Relaxed structures: Zn5In2Se8

In Zn5In2Se8, a fraction x of the Se atoms was replaced by Te. Every composition used one cell of 15 atoms with 8 of these sites, and the atoms and the lattice relaxed.

Zn5In2TeSe7 (Cm), relaxed in PBEsol (VASP):
{"group": "Cm", "cell": {"a": 13.966, "b": 8.083, "c": 8.06, "beta": 124.72}, "sites": [["In", "2a", 0.0104, 0.5, 0.007], ["In", "2a", 0.4882, 0.5, 0.4874], ["Se", "2a", 0.1252, 0.5, 0.8474], ["Se", "2a", 0.1305, 0, 0.3702], ["Se", "2a", 0.1321, 0, 0.8865], ["Se", "4b", 0.3701, 0.2577, 0.8675], ["Se", "4b", 0.3775, 0.2228, 0.3762], ["Te", "2a", 0.1121, 0.5, 0.4122], ["Zn", "2a", 0.0005, 0, 0.9979], ["Zn", "4b", 0.2514, 0.2582, 0.4887], ["Zn", "4b", 0.2515, 0.2628, 0.0133]]}

Zn5In2TeSe7 (Cm), relaxed in r2SCAN (VASP):
{"group": "Cm", "cell": {"a": 14.072, "b": 8.15, "c": 8.128, "beta": 124.75}, "sites": [["In", "2a", 0.0093, 0.5, 0.0055], ["In", "2a", 0.4888, 0.5, 0.4882], ["Se", "2a", 0.1262, 0.5, 0.8527], ["Se", "2a", 0.1299, 0, 0.3701], ["Se", "2a", 0.1315, 0, 0.8855], ["Se", "4b", 0.3706, 0.2575, 0.8683], ["Se", "4b", 0.3761, 0.2273, 0.3748], ["Te", "2a", 0.114, 0.5, 0.4087], ["Zn", "2a", 0.0008, 0, 0.9978], ["Zn", "4b", 0.2513, 0.2629, 0.0131], ["Zn", "4b", 0.2517, 0.2573, 0.4896]]}

Zn5In2Te4Se4 (C2), relaxed in PBEsol (VASP):
{"group": "C2", "cell": {"a": 11.806, "b": 11.66, "c": 8.289, "beta": 134.24}, "sites": [["In", "4c", 0.2343, 0.7548, 0.9723], ["Se", "4c", 0.2444, 0.3878, 0.2562], ["Se", "4c", 0.2493, 0.8803, 0.2561], ["Te", "4c", 0.0124, 0.6041, 0.2332], ["Te", "4c", 0.0125, 0.1253, 0.2655], ["Zn", "2a", 0, 0.9927, 0], ["Zn", "2b", 0, 0.5051, 0.5], ["Zn", "2b", 0, 0.9806, 0.5], ["Zn", "4c", 0.2305, 0.7586, 0.4899]]}

Zn5In2Te4Se4 (C2), relaxed in r2SCAN (VASP):
{"group": "C2", "cell": {"a": 11.916, "b": 11.773, "c": 8.36, "beta": 134.28}, "sites": [["In", "4c", 0.2353, 0.7552, 0.9739], ["Se", "4c", 0.2477, 0.3855, 0.2585], ["Se", "4c", 0.2489, 0.88, 0.2551], ["Te", "4c", 0.0114, 0.125, 0.264], ["Te", "4c", 0.0114, 0.6069, 0.2363], ["Zn", "2a", 0, 0.9925, 0], ["Zn", "2b", 0, 0.505, 0.5], ["Zn", "2b", 0, 0.9806, 0.5], ["Zn", "4c", 0.2318, 0.7583, 0.4913]]}

Zn5In2Te6Se2 (Cm), relaxed in PBEsol (VASP):
{"group": "Cm", "cell": {"a": 14.635, "b": 8.448, "c": 8.483, "beta": 124.64}, "sites": [["In", "2a", 0.0097, 0, 0.5164], ["In", "2a", 0.4842, 0, 0.9875], ["Se", "2a", 0.3714, 0.5, 0.6295], ["Se", "2a", 0.3723, 0, 0.1393], ["Te", "2a", 0.3673, 0.5, 0.1124], ["Te", "2a", 0.3824, 0, 0.5971], ["Te", "4b", 0.1201, 0.2863, 0.6227], ["Te", "4b", 0.1316, 0.2418, 0.1346], ["Zn", "2a", 0.4944, 0.5, 0.9862], ["Zn", "4b", 0.2516, 0.2288, 0.9875], ["Zn", "4b", 0.2559, 0.2455, 0.5211]]}

Zn5In2Te6Se2 (Cm), relaxed in r2SCAN (VASP):
{"group": "Cm", "cell": {"a": 14.768, "b": 8.53, "c": 8.568, "beta": 124.69}, "sites": [["In", "2a", 0.0089, 0, 0.5156], ["In", "2a", 0.4842, 0, 0.9885], ["Se", "2a", 0.3708, 0, 0.134], ["Se", "2a", 0.3722, 0.5, 0.63], ["Te", "2a", 0.3683, 0.5, 0.1131], ["Te", "2a", 0.3807, 0, 0.6005], ["Te", "4b", 0.1215, 0.2816, 0.6239], ["Te", "4b", 0.131, 0.2427, 0.1337], ["Zn", "2a", 0.4951, 0.5, 0.9868], ["Zn", "4b", 0.2517, 0.2294, 0.988], ["Zn", "4b", 0.2556, 0.246, 0.5202]]}

Zn5In2Te8 (I-4m2), relaxed in PBEsol (VASP):
{"group": "I-4m2", "cell": {"a": 8.609, "c": 12.236}, "sites": [["In", "4f", 0, 0.5, 0.513], ["Te", "8i", 0, 0.2177, 0.6209], ["Te", "8i", 0, 0.2429, 0.1312], ["Zn", "2a", 0, 0, 0], ["Zn", "8h", 0.2364, 0.2636, 0.75]]}

Zn5In2Te8 (I-4m2), relaxed in r2SCAN (VASP):
{"group": "I-4m2", "cell": {"a": 8.702, "c": 12.353}, "sites": [["In", "4f", 0, 0.5, 0.5123], ["Te", "8i", 0, 0.2226, 0.6224], ["Te", "8i", 0, 0.2432, 0.1305], ["Zn", "2a", 0, 0, 0], ["Zn", "8h", 0.2367, 0.2633, 0.75]]}
